Relaxed structures: Fm-3m YN(100) on P42/nmc ZrO2(001)

5 cells of YN(100) on 5 of ZrO2(001), with [03-1] along [120]; the film is strained by +4.1% and +4.1% in the plane and −1.6% along its normal. The learned potential PET-MAD placed the film on the substrate, for up to three pairs of terminations. DFT then relaxed up to 6 Å on each side of the interface, with the rest of the substrate held and the rest of the film rigid, and the same atoms of each slab alone.

The interface (50 N, 70 O, 50 Y and 35 Zr atoms), relaxed in r2SCAN+rVV10:
205
Lattice="3.5958 7.1917 0 -7.1917 3.5958 0 0 0 56" pbc="T T F"
O -5.412 3.603 7.223
O -1.817 3.603 7.223
O 1.779 3.603 7.223
O -1.817 7.199 7.223
O 1.779 7.199 7.223
Zr -1.815 1.804 8.171
Zr -5.41 5.4 8.171
Zr -1.815 5.4 8.171
Zr 1.781 5.4 8.171
Zr -1.815 8.995 8.171
O -3.612 1.808 9.108
O -0.016 1.808 9.108
O -3.612 5.404 9.108
O -0.016 5.404 9.108
O -3.612 9 9.108
O -5.41 3.605 9.84
O -1.815 3.605 9.84
O 1.781 3.605 9.84
O -1.815 7.201 9.84
O 1.781 7.201 9.84
Zr -3.615 3.597 10.811
Zr -0.019 3.597 10.811
Zr -3.615 7.193 10.811
Zr -0.019 7.193 10.811
Zr 3.577 7.193 10.811
O -0.006 1.799 11.816
O -3.602 5.395 11.816
O -0.006 5.395 11.816
O -3.602 8.991 11.816
O -0.006 8.991 11.816
O -5.395 3.596 12.421
O -1.799 3.596 12.421
O 1.796 3.596 12.421
O -1.8 7.192 12.421
O 1.796 7.192 12.421
Zr -1.798 1.798 13.43
Zr -5.394 5.394 13.43
Zr -1.798 5.394 13.43
Zr 1.798 5.394 13.43
Zr -1.798 8.99 13.43
O -3.596 1.798 14.471
O 0 1.798 14.471
O -3.596 5.394 14.471
O 0 5.394 14.471
O -3.596 8.99 14.471
O -5.394 3.596 14.99
O -1.798 3.596 14.99
O 1.798 3.596 14.99
O -1.798 7.192 14.99
O 1.798 7.192 14.99
Zr 0 0 16.031
Zr -3.596 3.596 16.031
Zr 0 3.596 16.031
Zr -3.596 7.192 16.031
Zr 0 7.192 16.031
O -3.596 1.798 17.072
O 0 1.798 17.072
O -3.596 5.394 17.072
O 0 5.394 17.072
O -3.596 8.99 17.072
O -5.394 3.596 17.59
O -1.798 3.596 17.59
O 1.798 3.596 17.59
O -1.798 7.192 17.59
O 1.798 7.192 17.59
Zr -1.798 1.798 18.631
Zr -5.394 5.394 18.631
Zr -1.798 5.394 18.631
Zr 1.798 5.394 18.631
Zr -1.798 8.99 18.631
O -0.006 1.83 19.642
O -3.61 1.868 19.644
O -3.604 9.205 19.567
O -3.566 5.38 19.686
O -0.005 5.362 19.652
O -5.434 3.683 20.182
O -5.291 7.185 20.166
O -1.799 7.219 20.289
O 1.718 7.261 20.294
O -1.797 3.582 20.403
Zr -0.038 0.065 21.228
Zr -3.698 3.502 21.186
Zr 0.13 3.595 21.167
Zr -3.551 6.93 21.354
Zr -0.015 7.162 21.376
O -3.679 8.929 22.085
O -0.02 1.889 22.232
O -3.678 5.16 22.322
O 0.068 5.321 22.251
O -0.181 8.995 22.298
O -5.589 3.566 22.807
O -5.363 7.112 22.802
O -1.952 6.969 23.018
O 1.7 7.308 23.062
Zr 1.833 5.397 23.646
Zr -2.02 8.89 23.625
Zr -5.54 5.335 23.776
O -3.671 9.034 24.717
Zr -2.081 1.481 24.824
Zr -1.812 5.574 24.849
O -1.974 3.53 24.939
O 0.067 1.324 24.962
O 0.362 5.568 25
O -3.952 5.812 24.979
O -0.632 8.528 25.021
N -2.121 1.123 26.878
N -1.757 5.885 26.897
Y 0.272 0.632 27.151
Y 1.028 5.488 27.169
Y -4.204 6.388 27.183
Y -1.39 8.677 27.158
Y -1.936 3.491 27.309
N 0.637 3.222 27.394
N -4.621 3.751 27.37
N -3.796 8.818 27.428
N 0.13 0.65 29.624
Y 0.537 3.086 29.634
N -1.97 3.492 29.603
Y -4.469 3.885 29.617
N 0.863 5.742 29.586
Y -1.605 6.053 29.625
N -4.076 6.316 29.633
Y 1.265 8.122 29.62
N -1.21 8.444 29.575
Y -3.766 8.896 29.635
Y 0.186 0.614 32.013
N 0.546 3.131 32.013
Y -1.971 3.491 32.013
N -4.488 3.85 32.013
Y 0.905 5.648 32.013
N -1.612 6.008 32.013
Y -4.129 6.367 32.013
N 1.265 8.165 32.013
Y -1.252 8.525 32.013
N -3.769 8.884 32.013
N 0.186 0.614 34.416
Y 0.546 3.131 34.416
N -1.971 3.491 34.416
Y -4.488 3.85 34.416
N 0.905 5.648 34.416
Y -1.612 6.008 34.416
N -4.129 6.367 34.416
Y 1.265 8.165 34.416
N -1.252 8.525 34.416
Y -3.769 8.884 34.416
Y 0.186 0.614 36.82
N 0.546 3.131 36.82
Y -1.971 3.491 36.82
N -4.488 3.85 36.82
Y 0.905 5.648 36.82
N -1.612 6.008 36.82
Y -4.129 6.367 36.82
N 1.265 8.165 36.82
Y -1.252 8.525 36.82
N -3.769 8.884 36.82
N 0.186 0.614 39.224
Y 0.546 3.131 39.224
N -1.971 3.491 39.224
Y -4.488 3.85 39.224
N 0.905 5.648 39.224
Y -1.612 6.008 39.224
N -4.129 6.367 39.224
Y 1.265 8.165 39.224
N -1.252 8.525 39.224
Y -3.769 8.884 39.224
Y 0.186 0.614 41.627
N 0.546 3.131 41.627
Y -1.971 3.491 41.627
N -4.488 3.85 41.627
Y 0.905 5.648 41.627
N -1.612 6.008 41.627
Y -4.129 6.367 41.627
N 1.265 8.165 41.627
Y -1.252 8.525 41.627
N -3.769 8.884 41.627
N 0.186 0.614 44.031
Y 0.546 3.131 44.031
N -1.971 3.491 44.031
Y -4.488 3.85 44.031
N 0.905 5.648 44.031
Y -1.612 6.008 44.031
N -4.129 6.367 44.031
Y 1.265 8.165 44.031
N -1.252 8.525 44.031
Y -3.769 8.884 44.031
Y 0.191 0.614 46.444
Y -1.967 3.49 46.444
Y 0.91 5.648 46.444
Y -4.124 6.367 46.444
Y -1.248 8.525 46.444
N 0.54 3.128 46.459
N -4.495 3.847 46.459
N -1.618 6.005 46.459
N 1.259 8.162 46.459
N -3.775 8.881 46.459
N 0.18 0.609 48.744
N -1.977 3.485 48.744
N 0.9 5.643 48.744
N -4.135 6.362 48.744
N -1.258 8.52 48.744
Y 0.546 3.126 48.766
Y -4.488 3.845 48.766
Y -1.612 6.002 48.766
Y 1.265 8.16 48.766
Y -3.769 8.879 48.766

The strained slab of Fm-3m YN(100) alone (50 N and 50 Y atoms), relaxed in r2SCAN+rVV10:
100
Lattice="3.5958 7.1917 0 -7.1917 3.5958 0 0 0 34.56" pbc="T T F"
Y 0.173 0.61 6.543
Y -1.984 3.487 6.543
Y 0.894 5.645 6.542
Y -4.141 6.363 6.543
Y -1.264 8.521 6.542
N 0.516 3.137 6.574
N -4.517 3.857 6.574
N -1.642 6.015 6.574
N 1.235 8.172 6.574
N -3.8 8.892 6.574
N 0.168 0.615 8.847
N -1.989 3.492 8.847
N 0.887 5.65 8.847
N -4.147 6.369 8.847
N -1.27 8.526 8.847
Y 0.53 3.129 8.867
Y -4.505 3.848 8.867
Y -1.627 6.006 8.867
Y 1.249 8.163 8.867
Y -3.785 8.882 8.867
Y 0.169 0.615 11.271
N 0.528 3.132 11.271
Y -1.989 3.491 11.271
N -4.506 3.851 11.271
Y 0.888 5.649 11.271
N -1.629 6.009 11.271
Y -4.146 6.368 11.271
N 1.248 8.166 11.271
Y -1.269 8.526 11.271
N -3.786 8.885 11.271
N 0.169 0.615 13.675
Y 0.528 3.132 13.675
N -1.989 3.491 13.675
Y -4.506 3.851 13.675
N 0.888 5.649 13.675
Y -1.629 6.009 13.675
N -4.146 6.368 13.675
Y 1.248 8.166 13.675
N -1.269 8.526 13.675
Y -3.786 8.885 13.675
Y 0.169 0.615 16.078
N 0.528 3.132 16.078
Y -1.989 3.491 16.078
N -4.506 3.851 16.078
Y 0.888 5.649 16.078
N -1.629 6.009 16.078
Y -4.146 6.368 16.078
N 1.248 8.166 16.078
Y -1.269 8.526 16.078
N -3.786 8.885 16.078
N 0.169 0.615 18.482
Y 0.528 3.132 18.482
N -1.989 3.491 18.482
Y -4.506 3.851 18.482
N 0.888 5.649 18.482
Y -1.629 6.009 18.482
N -4.146 6.368 18.482
Y 1.248 8.166 18.482
N -1.269 8.526 18.482
Y -3.786 8.885 18.482
Y 0.169 0.615 20.886
N 0.528 3.132 20.886
Y -1.989 3.491 20.886
N -4.506 3.851 20.886
Y 0.888 5.649 20.886
N -1.629 6.009 20.886
Y -4.146 6.368 20.886
N 1.248 8.166 20.886
Y -1.269 8.526 20.886
N -3.786 8.885 20.886
N 0.169 0.615 23.289
Y 0.528 3.132 23.289
N -1.989 3.491 23.289
Y -4.506 3.851 23.289
N 0.888 5.649 23.289
Y -1.629 6.009 23.289
N -4.146 6.368 23.289
Y 1.248 8.166 23.289
N -1.269 8.526 23.289
Y -3.786 8.885 23.289
Y 0.173 0.615 25.702
N 0.522 3.129 25.718
Y -1.984 3.491 25.702
N -4.512 3.848 25.718
Y 0.893 5.649 25.702
N -1.635 6.006 25.718
Y -4.141 6.368 25.702
N 1.241 8.163 25.718
Y -1.265 8.525 25.702
N -3.793 8.882 25.718
N 0.163 0.61 28.002
Y 0.528 3.126 28.025
N -1.994 3.486 28.002
Y -4.506 3.846 28.025
N 0.882 5.644 28.002
Y -1.629 6.003 28.025
N -4.152 6.363 28.002
Y 1.248 8.161 28.025
N -1.275 8.521 28.002
Y -3.787 8.88 28.025
